Relaxed structures: Fddd TiGe2(111) on I-42d ZnCN2(110)

4 cells of TiGe2(111) on 3 of ZnCN2(110), with [1-21] along [1-13]; the film is strained by +3.2% and +0.4% in the plane and −0.7% along its normal. The learned potential PET-MAD placed the film on the substrate, for up to three pairs of terminations. DFT then relaxed up to 6 Å on each side of the interface, with the rest of the substrate held and the rest of the film rigid, and the same atoms of each slab alone.

The interface (36 C, 48 Ge, 72 N, 24 Ti and 36 Zn atoms), relaxed in r2SCAN+rVV10:
216
Lattice="8.1738 6.1467 0 -8.1738 6.1467 0 0 0 43.2" pbc="T T F"
N -1.748 1.429 6.967
N -4.473 7.576 6.967
N 0.976 7.576 6.967
C -0.652 1.826 7.195
C -3.377 7.973 7.195
C 2.072 7.973 7.195
N 0.507 2.255 7.403
N -2.217 8.402 7.403
N 3.232 8.402 7.403
N -6.383 5.273 7.719
N -0.934 5.273 7.719
N 4.515 5.273 7.719
Zn -4.847 4.112 7.783
Zn 0.602 4.112 7.783
Zn -6.132 7.299 7.843
Zn -0.683 7.299 7.843
Zn 4.766 7.299 7.843
Zn -2.123 10.259 7.783
C -2.055 4.938 8.072
C 3.395 4.937 8.072
C 0.67 11.084 8.072
N -3.16 4.678 8.509
N 2.289 4.678 8.509
N -0.436 10.825 8.509
N -5.931 7.565 9.897
N -0.481 7.565 9.897
N 4.968 7.565 9.897
C -4.813 7.284 10.292
C 0.636 7.284 10.292
C 6.085 7.284 10.292
Zn -3.405 4.971 10.492
Zn 2.045 4.971 10.492
Zn -0.68 11.118 10.492
N -0.967 0.795 10.646
N -3.692 6.941 10.646
N 1.757 6.941 10.646
N -5.021 3.847 10.741
N 0.428 3.847 10.741
N -2.296 9.993 10.741
Zn 0.665 1.841 10.985
Zn -2.06 7.987 10.985
Zn 3.389 7.987 10.985
C -0.679 4.223 11.102
C 4.77 4.223 11.102
C 2.046 10.37 11.102
N -1.782 4.548 11.505
N 3.667 4.548 11.505
N 0.943 10.694 11.505
N 0.929 1.614 12.973
N -1.796 7.761 12.973
N 3.654 7.761 12.973
C 2.043 1.948 13.358
C -0.681 8.095 13.358
C 4.768 8.095 13.358
Zn -2.043 4.331 13.49
Zn 3.406 4.331 13.49
Zn 0.681 10.477 13.49
N -2.291 2.333 13.691
N -5.016 8.48 13.691
N 0.433 8.48 13.691
N -3.654 5.407 13.847
N 1.796 5.407 13.847
N -0.929 11.553 13.847
Zn -0.681 1.258 14.049
Zn -3.406 7.404 14.049
Zn 2.043 7.404 14.049
C -4.768 5.022 14.181
C 0.681 5.022 14.181
C 6.13 5.022 14.181
N -5.883 4.688 14.566
N -0.433 4.688 14.566
N 5.016 4.688 14.566
N -0.433 1.459 16.046
N -3.158 7.606 16.046
N 2.291 7.606 16.046
C 0.681 1.125 16.431
C -2.043 7.272 16.431
C 3.406 7.272 16.431
Zn -6.13 4.889 16.563
Zn -0.681 4.889 16.563
Zn 4.768 4.889 16.563
N -6.378 6.887 16.765
N -0.929 6.887 16.765
N 4.52 6.887 16.765
N -2.291 3.813 16.92
N 3.158 3.813 16.92
N 0.433 9.96 16.92
Zn -2.043 1.816 17.122
Zn -4.768 7.963 17.122
Zn 0.681 7.962 17.122
C -3.406 4.198 17.254
C 2.043 4.198 17.254
C -0.681 10.345 17.254
N -4.52 4.532 17.639
N 0.929 4.532 17.639
N -1.796 10.679 17.639
N -1.787 1.613 19.141
N 0.938 7.746 19.134
N -4.48 7.751 19.101
C -0.665 1.926 19.517
C -3.371 8.084 19.497
C 2.059 8.058 19.518
Zn -4.799 4.282 19.601
Zn 0.663 4.302 19.61
Zn -2.013 10.463 19.648
N 0.455 2.301 19.845
N 3.172 8.434 19.861
N -2.264 8.467 19.851
N -6.368 5.399 19.994
N -0.92 5.396 20.023
N 4.559 5.402 20.012
Zn -6.086 7.396 20.18
C -2.051 5.014 20.288
C 3.428 5.02 20.276
Zn -0.659 7.399 20.254
Zn 4.802 7.4 20.288
C 0.7 11.156 20.342
N -3.179 4.679 20.617
N 2.298 4.692 20.61
N -0.403 10.811 20.744
N -5.678 7.595 22.146
N -0.369 7.595 22.247
N 5.129 7.549 22.289
C -4.576 7.229 22.537
Zn -3.467 4.785 22.584
Zn 2.03 4.897 22.573
C 0.769 7.279 22.588
C 6.274 7.253 22.606
Zn -0.592 11.004 22.751
N -0.767 0.74 22.914
N -3.486 6.802 22.91
N 1.893 6.896 22.889
N 0.53 3.725 23.029
N 3.125 9.846 23.087
N -2.212 9.888 23.061
C -0.658 3.964 23.198
C 4.856 4.219 23.238
Zn 0.917 1.762 23.345
N -1.841 4.109 23.459
N 3.754 4.688 23.497
Zn -1.909 7.909 23.502
C 2.039 10.262 23.477
Zn 3.568 7.842 23.567
N 0.962 10.634 23.939
Ge 3.584 5.616 25.335
Ge -2.459 3.999 25.451
Ge -6.239 7.16 25.507
Ge -0.466 8.513 25.59
Ge 0.85 5.25 26.136
Ge 6.957 6.603 26.094
Ge -3.469 8.095 26.115
Ti 0.713 10.844 26.152
Ge 3.051 9.749 26.254
Ti 4.665 7.759 26.507
Ti 2.558 3.326 26.582
Ti -1.61 6.219 26.57
Ti -0.843 3.139 27.53
Ti 5.215 4.65 27.475
Ti -4.925 6.147 27.545
Ti 1.209 7.76 27.557
Ge 0.774 1.124 27.741
Ge -3.239 4.205 27.936
Ge 2.837 5.78 27.873
Ge -1.375 8.751 27.865
Ge 5.799 7.24 28.721
Ge 1.64 10.315 28.677
Ge -0.316 5.691 28.757
Ge -4.456 8.748 28.765
Ge -0.81 11.338 29.047
Ge 1.276 3.652 29.07
Ge -2.771 6.757 29.07
Ge 3.318 8.3 29.087
Ge 4.096 5.234 30.045
Ge -6.125 6.764 30.002
Ge 0.015 8.325 30.018
Ge -2.03 3.676 30.092
Ti -0.378 1.647 30.339
Ti -4.484 4.724 30.359
Ti 1.671 6.287 30.374
Ti -2.433 9.331 30.351
Ti 2.483 3.225 31.356
Ti -1.604 6.299 31.356
Ti 4.526 7.835 31.356
Ti 0.439 10.909 31.356
Ge 0.011 4.247 31.627
Ge 6.142 5.783 31.627
Ge -4.076 7.32 31.627
Ge 2.055 8.857 31.627
Ge 0.86 1.187 32.645
Ge -3.227 4.26 32.645
Ge 2.904 5.797 32.645
Ge -1.183 8.87 32.645
Ge -1.589 2.211 32.95
Ge 4.541 3.748 32.95
Ge -5.676 5.285 32.95
Ge 0.454 6.821 32.95
Ge 1.318 3.764 33.761
Ge -2.769 6.838 33.761
Ge 3.361 8.374 33.761
Ge -0.726 11.448 33.761
Ti -1.16 4.796 34.246
Ti 4.971 6.332 34.246
Ti -5.247 7.869 34.246
Ti 0.884 9.406 34.246
Ti -0.327 1.672 35.155
Ti -4.413 4.745 35.155
Ti 1.717 6.282 35.155
Ti -2.37 9.355 35.155
Ge -2.637 2.803 35.532
Ge 3.494 4.339 35.532
Ge -6.723 5.876 35.532
Ge -0.593 7.413 35.532
Ge 0.833 3.86 36.182
Ge 6.964 5.396 36.182
Ge -3.254 6.933 36.182
Ge 2.877 8.47 36.182

The strained slab of Fddd TiGe2(111) alone (48 Ge and 24 Ti atoms), relaxed in r2SCAN+rVV10:
72
Lattice="8.1738 6.1467 0 -8.1738 6.1467 0 0 0 24" pbc="T T F"
Ge 0.865 1.1 6.646
Ge -3.222 4.173 6.646
Ge 2.908 5.71 6.647
Ge -1.179 8.783 6.647
Ge 0.428 5.128 7.203
Ge 6.558 6.664 7.203
Ge -3.659 8.201 7.203
Ge 2.471 9.738 7.202
Ti 2.277 3.177 7.724
Ti -1.809 6.25 7.724
Ti 4.321 7.787 7.724
Ti 0.234 10.86 7.724
Ti -0.781 3.08 8.608
Ti 5.35 4.617 8.608
Ti -4.868 6.153 8.608
Ti 1.263 7.69 8.608
Ge 0.841 1.012 9.087
Ge -3.246 4.086 9.087
Ge 2.884 5.622 9.086
Ge -1.202 8.696 9.087
Ge -0.321 5.641 9.838
Ge 5.809 7.178 9.838
Ge -4.408 8.715 9.838
Ge 1.723 10.251 9.838
Ge 1.288 3.612 10.216
Ge -2.799 6.685 10.216
Ge 3.331 8.222 10.216
Ge -0.756 11.295 10.216
Ge -1.984 3.614 11.222
Ge 4.146 5.15 11.222
Ge -6.071 6.687 11.222
Ge 0.059 8.223 11.222
Ti -0.363 1.575 11.486
Ti -4.45 4.648 11.486
Ti 1.681 6.185 11.486
Ti -2.406 9.258 11.486
Ti 2.498 3.17 12.508
Ti -1.588 6.243 12.508
Ti 4.542 7.78 12.508
Ti 0.455 10.853 12.508
Ge 0.027 4.191 12.779
Ge 6.157 5.728 12.779
Ge -4.06 7.264 12.779
Ge 2.071 8.801 12.779
Ge 0.876 1.131 13.797
Ge -3.211 4.205 13.797
Ge 2.919 5.741 13.797
Ge -1.168 8.814 13.797
Ge -1.573 2.156 14.102
Ge 4.557 3.692 14.102
Ge -5.66 5.229 14.102
Ge 0.47 6.766 14.102
Ge 1.334 3.709 14.913
Ge -2.753 6.782 14.913
Ge 3.377 8.319 14.913
Ge -0.71 11.392 14.913
Ti -1.144 4.74 15.398
Ti 4.986 6.277 15.398
Ti -5.231 7.814 15.398
Ti 0.899 9.35 15.398
Ti -0.311 1.617 16.307
Ti -4.398 4.69 16.307
Ti 1.733 6.227 16.307
Ti -2.354 9.3 16.307
Ge -2.621 2.747 16.683
Ge 3.51 4.284 16.683
Ge -6.708 5.821 16.683
Ge -0.577 7.357 16.683
Ge 0.849 3.804 17.334
Ge 6.979 5.341 17.334
Ge -3.238 6.878 17.334
Ge 2.893 8.414 17.334
